Relaxed structures from a DFT study of Si on Ga's site at the threading screw (c-type) dislocation in GaN (P63mc)

They can include metastable forms and reference structures, such as a clean host or a free molecule. Learned potentials proposed many of the starting structures, and made any amorphous part.

The defect in the dipole's cell (Ga335N336Si, charge +1), relaxed in r2SCAN:
672
Lattice="17.5781 -19.2567 2.5678 20.6375 19.2567 -2.5087 0 0 10.3674" pbc="T T T"
N 15.379 13.302 -1.39
N 16.966 10.536 -1.338
N 23.313 10.563 -1.304
N 24.896 13.33 -1.293
N 20.139 10.553 -1.243
N 18.545 13.315 -1.189
N 21.721 13.326 -1.161
N 23.291 16.095 -0.991
Ga 13.751 8.699 -0.917
Ga 26.52 8.728 -0.889
N 20.115 16.087 -0.947
Ga 15.346 11.454 -0.8
Ga 15.344 5.949 -0.659
Ga 24.921 5.987 -0.678
Ga 16.941 8.703 -0.683
Ga 23.329 8.728 -0.668
Ga 24.925 11.476 -0.734
Ga 20.135 8.718 -0.598
Ga 18.536 11.461 -0.619
Ga 21.731 11.471 -0.598
Ga 16.934 14.211 -0.572
Ga 18.541 5.964 -0.509
Ga 21.732 5.979 -0.512
Ga 20.126 14.214 -0.46
Ga 23.321 14.223 -0.51
N 4.246 3.245 -0.251
Ga 16.953 3.213 -0.327
Ga 20.143 3.225 -0.277
Ga 23.323 3.244 -0.343
Ga 18.515 16.958 -0.24
Ga 21.702 16.966 -0.225
Ga 12.198 0.46 0.018
Ga 15.384 0.467 -0.009
Ga 18.568 0.472 0.005
Ga 21.738 0.484 0.016
Ga 24.878 0.515 -0.005
N 32.81 3.21 0.002
N 7.494 3.231 0.058
N 9.264 0.387 0.233
Ga 2.632 2.287 0.232
Ga 23.384 -2.263 0.386
Ga 5.827 2.287 0.353
Ga 34.458 2.259 0.383
N 28.249 -3.169 0.49
Ga 13.826 -2.284 0.48
N 9.051 5.951 0.503
N 31.23 5.962 0.473
Ga 26.564 -2.236 0.622
Ga 31.253 2.235 0.643
N 29.581 3.204 0.641
N 10.618 8.705 0.697
N 29.658 8.729 0.734
Ga 24.983 -5.014 0.788
N 8.948 -3.146 0.774
N 10.739 3.213 0.806
Ga 32.868 5.011 0.849
N 7.431 -5.925 0.917
Ga 12.241 -5.022 0.908
Ga 10.633 -2.243 0.936
Ga 9.051 2.384 0.871
Ga 7.395 5.03 0.873
N 28.066 5.962 0.928
N 12.221 5.945 0.971
N 13.792 8.698 1.039
Ga 10.649 -7.771 1.141
Ga 26.569 -7.78 1.083
N 31.379 -3.164 1.148
N 26.487 8.73 1.066
Ga 28.153 -4.997 1.19
Ga 8.989 7.778 1.151
N 15.39 11.442 1.154
N 24.901 11.497 1.222
N 5.813 -3.162 1.314
N 26.493 3.173 1.339
Ga 29.711 5.014 1.31
N 15.371 5.92 1.298
N 24.903 5.955 1.277
N 16.964 8.688 1.271
N 23.314 8.721 1.286
N 18.553 11.466 1.335
Ga 29.74 -7.788 1.447
Ga 9.061 -4.984 1.361
N 13.8 3.135 1.437
Ga 10.584 5.023 1.39
N 18.551 5.933 1.446
N 21.729 5.947 1.443
N 20.138 8.707 1.356
N 21.726 11.482 1.356
N 16.976 14.229 1.382
N 23.309 14.255 1.444
Ga 7.477 -7.771 1.496
N 34.518 -3.166 1.519
Ga 29.736 -2.202 1.538
Ga 12.165 7.786 1.537
Ga 28.113 7.799 1.543
N 20.138 14.239 1.494
N 16.972 3.164 1.63
N 23.331 3.182 1.614
Ga 13.757 10.537 1.647
Ga 31.328 -5.033 1.685
N 7.161 -0.367 1.663
N 28.246 0.358 1.723
N 20.153 3.178 1.679
Ga 26.522 10.565 1.714
N 18.547 16.998 1.714
N 21.713 17.006 1.73
Ga 5.875 -5.03 1.783
N 4.162 -0.387 1.805
Ga 28.125 2.294 1.841
Ga 26.528 5.054 1.814
Ga 15.347 7.782 1.839
Ga 24.929 7.81 1.846
Ga 15.37 13.257 1.841
Ga 7.394 -2.25 1.888
N 1.021 -0.406 1.854
N 32.875 -0.37 1.87
N 36.065 -0.408 1.922
N 15.414 0.392 1.947
Ga 13.752 5.027 1.867
Ga 16.951 10.527 1.892
Ga 23.333 10.56 1.925
Ga 24.928 13.318 1.935
N 12.252 0.286 1.974
N 18.588 0.416 1.961
N 21.774 0.423 1.973
N 24.975 0.412 1.959
Ga 18.544 7.791 1.997
Ga 21.737 7.805 2
Ga 20.139 10.548 1.987
Ga 18.542 13.289 2.04
N 29.536 -0.281 2.053
Ga 12.231 2.217 2.053
Ga 16.95 5.041 2.097
Ga 23.336 5.06 2.083
Ga 21.733 13.303 2.068
Ga 4.247 -2.278 2.187
Ga 32.902 -2.291 2.153
N 2.618 2.356 2.188
Ga 20.145 5.052 2.162
Ga 23.321 16.058 2.236
N 15.398 -16.026 2.305
N 18.61 -16.019 2.251
N 17.018 -2.34 2.278
N 20.209 -2.328 2.262
N 23.41 -2.325 2.345
Ga 8.804 0.344 2.309
Ga 15.381 2.288 2.316
Ga 24.938 2.314 2.284
N 34.447 2.347 2.344
N 5.801 2.385 2.303
Ga 20.127 16.043 2.281
N 13.841 -2.366 2.432
Ga 18.563 2.301 2.397
Ga 21.751 2.31 2.396
N 17.003 -13.284 2.506
N 20.209 -13.277 2.515
N 18.614 -5.073 2.489
N 21.807 -5.067 2.538
N 18.608 -10.536 2.58
N 17.022 -7.818 2.603
N 20.201 -7.811 2.591
N 15.425 -5.086 2.586
N 26.646 -2.339 2.6
Ga 2.599 0.463 2.589
Ga 5.715 0.477 2.584
N 31.233 2.424 2.634
N 13.791 -13.293 2.654
N 23.423 -13.287 2.693
N 15.406 -10.553 2.692
N 21.811 -10.543 2.694
N 25.008 -5.05 2.744
Ga 17.006 -0.451 2.699
Ga 20.183 -0.443 2.703
Ga 23.371 -0.431 2.733
Ga 34.48 0.443 2.689
Ga 31.362 0.545 2.69
Ga 37.653 0.453 2.667
Ga 17.014 -16.976 2.802
N 13.821 -7.819 2.8
N 23.405 -7.801 2.763
Ga 13.846 -0.461 2.751
Ga 26.579 -0.425 2.757
N 8.963 2.271 2.827
N 7.419 5.063 2.827
N 32.851 5.079 2.805
N 12.202 -10.54 2.91
N 25.014 -10.549 2.919
N 12.235 -5.093 2.86
N 10.681 -2.423 2.896
N 26.598 -7.797 3.04
Ga 18.617 -3.195 2.979
Ga 21.803 -3.188 3.017
Ga 4.2 3.215 2.976
Ga 15.416 -14.23 3.127
Ga 18.607 -14.225 3.061
Ga 21.793 -14.22 3.149
N 10.614 -7.773 3.098
N 28.201 -5.061 3.149
Ga 15.445 -3.21 3.067
Ga 10.717 -0.535 3.104
N 9.029 7.769 3.109
Ga 17.019 -11.471 3.236
Ga 20.198 -11.464 3.24
Ga 18.614 -8.712 3.242
Ga 17.03 -5.964 3.2
Ga 20.208 -5.953 3.18
Ga 25.003 -3.164 3.193
Ga 32.873 3.196 3.223
Ga 15.436 -8.72 3.341
Ga 21.792 -8.704 3.324
Ga 23.393 -5.939 3.315
N 9.012 -4.992 3.322
Ga 7.377 3.18 3.27
N 29.634 5.033 3.271
Ga 13.822 -11.477 3.388
Ga 23.389 -11.47 3.405
N 29.784 -7.798 3.404
Ga 13.852 -5.974 3.384
Ga 12.302 -3.24 3.363
N 10.626 4.972 3.352
Ga 24.976 -8.711 3.542
N 7.436 -7.755 3.454
N 29.932 -2.482 3.481
N 12.203 7.754 3.495
N 28.07 7.795 3.5
Ga 12.238 -8.708 3.571
Ga 26.56 -5.949 3.61
N 31.417 -5.086 3.634
N 13.789 10.53 3.603
Ga 10.648 -11.472 3.679
Ga 10.653 -5.934 3.726
N 5.845 -4.979 3.741
Ga 28.196 -3.232 3.714
Ga 8.98 5.926 3.727
Ga 31.288 5.943 3.699
N 26.49 10.564 3.67
N 7.428 -2.169 3.847
N 27.955 2.252 3.795
N 13.795 4.984 3.825
N 26.462 5.042 3.769
N 15.376 7.764 3.795
N 24.896 7.803 3.801
N 16.966 10.536 3.845
N 15.379 13.302 3.793
Ga 9.063 -8.697 3.9
Ga 28.151 -8.713 3.871
Ga 29.627 3.211 3.879
N 18.553 7.779 3.95
Ga 10.574 8.701 3.924
N 20.139 10.553 3.941
N 23.313 10.563 3.879
N 24.896 13.329 3.891
Ga 29.751 -5.967 4.035
Ga 9.077 -3.165 3.979
N 12.242 2.174 3.998
Ga 10.567 3.137 3.999
N 23.305 5.038 4.036
N 21.725 7.795 3.953
Ga 29.701 8.719 3.961
N 18.545 13.315 3.995
N 21.721 13.325 4.023
Ga 7.476 -5.931 4.144
N 32.987 -2.262 4.101
N 4.254 -2.229 4.143
Ga 29.728 -0.703 4.128
N 16.966 5.01 4.051
N 20.139 5.026 4.116
N 24.871 2.281 4.235
Ga 12.155 5.932 4.198
Ga 28.105 5.971 4.157
N 20.115 16.086 4.237
N 23.291 16.095 4.192
N 15.383 2.244 4.27
Ga 13.751 8.7 4.267
Ga 26.521 8.728 4.294
Ga 31.393 -3.304 4.399
N 18.558 2.262 4.351
N 21.726 2.273 4.35
Ga 15.346 11.454 4.384
Ga 5.894 -3.175 4.539
N 2.642 0.507 4.542
N 5.846 0.541 4.517
Ga 15.344 5.949 4.525
Ga 24.921 5.987 4.506
Ga 16.941 8.703 4.5
Ga 23.329 8.728 4.516
Ga 24.925 11.476 4.45
N 31.308 0.413 4.645
N 34.495 0.488 4.643
N 37.672 0.497 4.621
Ga 26.503 3.254 4.566
Ga 20.135 8.718 4.586
Ga 18.536 11.461 4.565
Ga 21.731 11.471 4.586
Ga 16.934 14.211 4.612
Ga 34.523 -3.227 4.745
N 13.778 -0.513 4.707
N 16.978 -0.494 4.654
N 20.158 -0.485 4.657
N 23.312 -0.482 4.686
N 26.4 -0.479 4.717
Ga 13.743 3.199 4.66
Ga 18.541 5.964 4.675
Ga 21.732 5.979 4.672
Ga 20.126 14.214 4.724
Ga 23.32 14.222 4.673
N 17.006 -16.913 4.759
Ga 23.323 3.244 4.841
N 18.601 -3.23 4.933
Ga 7.504 -0.401 4.901
Ga 28.008 0.51 4.926
Ga 16.953 3.213 4.857
Ga 20.142 3.225 4.907
N 4.242 3.253 4.934
Ga 18.515 16.957 4.944
N 18.604 -14.17 5.015
N 15.398 -3.238 5.024
N 21.803 -3.228 4.975
Ga 4.256 -0.448 5.039
Ga 21.702 16.965 4.959
N 15.41 -14.174 5.083
N 21.796 -14.158 5.104
N 20.209 -5.977 5.145
Ga 1.055 -0.46 5.082
Ga 32.892 -0.502 5.082
Ga 36.085 -0.474 5.148
N 10.464 -0.405 5.085
N 17.019 -11.431 5.201
N 20.196 -11.425 5.204
N 18.61 -8.702 5.19
N 17.011 -5.98 5.164
N 25.017 -3.216 5.154
Ga 12.198 0.46 5.202
Ga 15.384 0.467 5.175
Ga 18.567 0.472 5.189
Ga 21.737 0.484 5.2
Ga 24.878 0.515 5.179
N 7.492 3.233 5.242
N 32.811 3.211 5.185
N 13.809 -11.441 5.343
N 15.424 -8.698 5.308
N 21.797 -8.695 5.292
N 13.8 -5.964 5.34
N 23.418 -5.961 5.271
N 12.17 -3.207 5.327
N 23.407 -11.444 5.359
N 9.263 0.389 5.416
Ga 2.631 2.289 5.416
Ga 15.417 -16.059 5.531
Ga 18.601 -16.051 5.479
N 12.208 -8.701 5.529
N 25.008 -8.713 5.5
Ga 17.008 -2.281 5.507
Ga 20.196 -2.275 5.49
Ga 5.824 2.291 5.536
N 10.611 -11.463 5.637
N 26.619 -5.954 5.569
Ga 23.383 -2.263 5.57
Ga 34.46 2.263 5.567
Ga 17.015 -13.301 5.73
Ga 20.19 -13.293 5.739
N 10.594 -5.935 5.685
Ga 18.612 -5.028 5.709
N 28.249 -3.168 5.673
Ga 13.826 -2.284 5.664
N 9.049 5.951 5.686
N 31.232 5.963 5.657
Ga 18.607 -10.524 5.834
N 28.194 -8.725 5.829
Ga 20.186 -7.792 5.843
Ga 15.427 -5.04 5.811
Ga 21.799 -5.029 5.762
Ga 26.564 -2.235 5.805
Ga 31.254 2.235 5.827
N 29.582 3.204 5.825
Ga 13.831 -13.304 5.88
Ga 23.378 -13.301 5.918
Ga 15.421 -10.549 5.91
Ga 21.796 -10.542 5.911
N 9.025 -8.699 5.857
Ga 17.036 -7.797 5.856
N 10.617 8.705 5.88
N 29.659 8.729 5.917
Ga 13.835 -7.787 6.024
Ga 23.389 -7.779 5.986
N 29.791 -5.951 5.993
Ga 24.982 -5.013 5.971
N 8.948 -3.145 5.958
N 10.739 3.213 5.99
Ga 32.869 5.011 6.032
Ga 24.981 -10.551 6.146
Ga 12.236 -10.546 6.136
N 7.431 -5.925 6.101
Ga 12.242 -5.021 6.091
Ga 10.633 -2.242 6.12
Ga 9.05 2.385 6.054
Ga 7.394 5.03 6.057
N 28.066 5.962 6.112
N 12.22 5.944 6.155
N 13.791 8.698 6.223
N 26.487 8.73 6.25
Ga 10.65 -7.77 6.324
Ga 26.568 -7.779 6.266
N 31.379 -3.164 6.332
Ga 8.988 7.779 6.335
N 15.389 11.442 6.338
Ga 28.152 -4.997 6.374
N 24.902 11.496 6.406
Ga 9.061 -4.983 6.545
N 5.813 -3.163 6.498
N 26.493 3.172 6.523
Ga 29.712 5.015 6.493
N 15.371 5.919 6.482
N 24.903 5.954 6.461
N 16.964 8.687 6.454
N 20.138 8.707 6.54
N 23.314 8.721 6.47
N 18.552 11.466 6.519
N 21.726 11.481 6.54
Ga 29.74 -7.788 6.631
N 13.8 3.134 6.621
Ga 10.584 5.023 6.574
N 18.551 5.932 6.63
N 21.729 5.947 6.627
N 16.975 14.228 6.566
N 23.309 14.254 6.628
Ga 7.477 -7.771 6.68
N 34.518 -3.167 6.703
Ga 29.736 -2.202 6.722
Ga 12.164 7.786 6.72
Ga 28.114 7.799 6.726
N 20.138 14.239 6.677
N 7.162 -0.369 6.846
N 16.972 3.163 6.814
N 23.331 3.181 6.798
Ga 13.756 10.537 6.83
Ga 31.328 -5.033 6.868
N 28.246 0.357 6.907
N 20.152 3.177 6.863
Ga 26.524 10.564 6.897
N 18.547 16.997 6.897
N 21.713 17.004 6.913
Ga 5.875 -5.03 6.966
N 1.021 -0.407 7.037
N 4.162 -0.388 6.989
Ga 28.125 2.293 7.024
Ga 26.528 5.054 6.998
Ga 15.347 7.782 7.023
Ga 24.93 7.81 7.03
Ga 15.37 13.256 7.024
Ga 7.394 -2.251 7.071
N 32.874 -0.371 7.054
N 36.065 -0.408 7.106
N 15.415 0.39 7.131
N 18.588 0.413 7.145
N 24.973 0.409 7.143
Ga 13.752 5.026 7.051
Ga 16.95 10.527 7.076
Ga 23.334 10.56 7.109
Ga 24.928 13.318 7.119
N 29.536 -0.282 7.235
N 12.254 0.282 7.158
N 21.773 0.421 7.157
Ga 12.232 2.214 7.237
Ga 18.544 7.791 7.18
Ga 21.737 7.805 7.184
Ga 20.139 10.548 7.171
Ga 18.542 13.288 7.224
Ga 32.902 -2.291 7.336
Ga 16.95 5.041 7.281
Ga 20.145 5.051 7.346
Ga 23.336 5.059 7.267
Ga 21.733 13.303 7.252
N 18.609 -16.012 7.436
Ga 4.247 -2.279 7.37
N 20.208 -2.332 7.447
N 2.618 2.354 7.372
Ga 23.321 16.058 7.419
N 15.402 -16.018 7.49
N 17.018 -2.344 7.462
N 23.405 -2.334 7.53
Ga 8.806 0.342 7.491
Ga 15.381 2.286 7.5
Ga 24.938 2.312 7.467
N 34.446 2.345 7.526
N 5.802 2.384 7.485
Ga 20.127 16.042 7.464
N 13.845 -2.375 7.617
Ga 18.563 2.299 7.581
Ga 21.751 2.308 7.58
N 17.016 -13.258 7.688
N 20.196 -13.252 7.697
N 18.614 -5.075 7.665
N 21.791 -5.092 7.72
N 13.793 -13.291 7.837
N 18.609 -10.392 7.844
N 15.44 -5.111 7.768
N 26.643 -2.342 7.784
Ga 2.599 0.461 7.773
Ga 5.716 0.475 7.767
N 31.233 2.423 7.818
N 23.42 -13.285 7.876
N 15.405 -10.552 7.865
N 21.813 -10.544 7.866
N 17.149 -7.888 7.863
N 20.073 -7.884 7.854
N 23.378 -7.803 7.942
N 25.001 -5.054 7.927
Ga 13.848 -0.466 7.935
Ga 17.005 -0.454 7.883
Ga 20.183 -0.445 7.887
Ga 23.369 -0.436 7.916
Ga 26.578 -0.427 7.941
Ga 34.479 0.441 7.873
Ga 31.362 0.544 7.874
Ga 37.653 0.452 7.851
Ga 17.015 -16.974 7.986
N 13.847 -7.82 7.979
N 12.242 -5.097 8.044
N 8.963 2.27 8.01
N 7.42 5.061 8.01
N 32.85 5.078 7.988
N 12.205 -10.538 8.093
N 25.011 -10.548 8.102
N 10.683 -2.425 8.08
Ga 18.607 -14.219 8.248
N 26.59 -7.798 8.223
Ga 15.45 -3.221 8.249
Ga 18.617 -3.196 8.163
Ga 21.798 -3.199 8.2
Ga 4.201 3.212 8.159
Ga 15.421 -14.221 8.309
Ga 21.788 -14.211 8.332
N 10.622 -7.774 8.281
N 28.198 -5.062 8.333
Ga 10.716 -0.538 8.289
N 9.03 7.768 8.293
Ga 17.006 -11.456 8.432
Ga 20.212 -11.449 8.435
Si 18.612 -8.713 8.441
Ga 17.049 -5.962 8.395
Ga 20.188 -5.953 8.375
Ga 25.001 -3.167 8.377
Ga 32.873 3.195 8.407
Ga 15.438 -8.742 8.537
Ga 21.788 -8.726 8.52
Ga 23.388 -5.943 8.502
N 9.014 -4.993 8.506
Ga 12.304 -3.244 8.547
Ga 7.378 3.178 8.454
N 10.626 4.971 8.536
N 29.634 5.032 8.454
Ga 13.821 -11.478 8.573
Ga 23.39 -11.471 8.59
N 7.438 -7.756 8.637
N 29.781 -7.798 8.588
Ga 13.857 -5.978 8.571
Ga 24.967 -8.711 8.725
N 29.931 -2.483 8.665
N 12.203 7.753 8.679
N 28.07 7.795 8.683
Ga 12.247 -8.709 8.754
Ga 26.557 -5.95 8.794
N 31.415 -5.087 8.818
N 13.789 10.53 8.787
Ga 10.649 -11.472 8.863
Ga 10.656 -5.935 8.909
N 5.846 -4.98 8.925
Ga 28.194 -3.233 8.897
Ga 8.981 5.925 8.91
Ga 31.288 5.942 8.882
N 26.49 10.564 8.853
N 7.429 -2.171 9.03
N 27.955 2.252 8.979
N 13.796 4.984 9.009
N 26.462 5.041 8.952
N 15.376 7.763 8.978
N 24.896 7.802 8.984
Ga 9.066 -8.697 9.083
Ga 28.148 -8.713 9.054
Ga 29.627 3.21 9.062
N 18.553 7.779 9.133
N 21.725 7.795 9.137
Ga 10.575 8.7 9.108
Ga 29.701 8.718 9.145
Ga 29.75 -5.968 9.219
Ga 9.078 -3.166 9.162
N 12.242 2.173 9.181
Ga 10.567 3.137 9.182
N 16.966 5.01 9.235
N 23.305 5.038 9.22
Ga 7.478 -5.931 9.328
N 32.986 -2.264 9.285
N 4.254 -2.23 9.326
Ga 29.727 -0.703 9.311
N 20.139 5.026 9.299
Ga 28.105 5.971 9.34
N 24.871 2.28 9.418
Ga 12.155 5.932 9.382
N 15.383 2.244 9.454
N 18.558 2.262 9.535
N 21.726 2.273 9.534
Ga 31.392 -3.305 9.583
Ga 5.895 -3.176 9.722
N 2.643 0.505 9.725
N 5.847 0.538 9.699
Ga 26.503 3.254 9.75
N 16.978 -0.495 9.838
N 20.158 -0.486 9.841
N 31.307 0.411 9.829
N 34.493 0.485 9.826
N 37.671 0.494 9.805
Ga 13.743 3.199 9.843
N 17.006 -16.914 9.942
Ga 34.522 -3.228 9.929
N 13.778 -0.514 9.891
N 23.313 -0.483 9.869
N 26.4 -0.48 9.901
N 18.601 -3.231 10.117
Ga 7.505 -0.403 10.085
Ga 28.008 0.509 10.11
N 18.604 -14.171 10.201
N 18.612 -8.708 10.23
N 15.398 -3.241 10.205
N 21.804 -3.229 10.155
Ga 4.257 -0.449 10.222
N 15.409 -14.177 10.264
N 21.798 -14.161 10.284
N 17.013 -5.972 10.339
N 20.209 -5.967 10.32
N 25.017 -3.218 10.338
Ga 1.055 -0.461 10.266
Ga 32.891 -0.504 10.265
Ga 36.084 -0.475 10.331
N 10.465 -0.407 10.269
N 17.007 -11.44 10.375
N 20.21 -11.435 10.378
N 13.808 -11.444 10.528
N 23.408 -11.447 10.544
N 15.412 -8.711 10.48
N 21.811 -8.708 10.464
N 13.802 -5.968 10.526
N 23.417 -5.965 10.457
N 12.17 -3.209 10.51
Ga 15.416 -16.062 10.715
Ga 18.601 -16.054 10.664
N 12.207 -8.703 10.71
N 25.011 -8.716 10.682
Ga 17.007 -2.281 10.691
Ga 20.197 -2.275 10.674
N 10.61 -11.465 10.82
N 26.619 -5.956 10.753
Ga 17.011 -13.31 10.92
Ga 20.194 -13.301 10.928
N 10.594 -5.936 10.869
Ga 18.612 -5.026 10.906
Ga 18.608 -10.557 10.999
N 9.024 -8.7 11.04
N 28.195 -8.726 11.012
Ga 17.013 -7.788 11.022
Ga 20.213 -7.783 11.009
Ga 15.425 -5.037 11.001
Ga 21.802 -5.025 10.952
Ga 13.83 -13.307 11.065
Ga 23.379 -13.304 11.103
Ga 15.418 -10.554 11.108
Ga 21.799 -10.547 11.109
Ga 13.831 -7.791 11.214
Ga 23.394 -7.783 11.176
N 29.791 -5.952 11.176
Ga 24.983 -10.553 11.331
Ga 12.235 -10.548 11.321
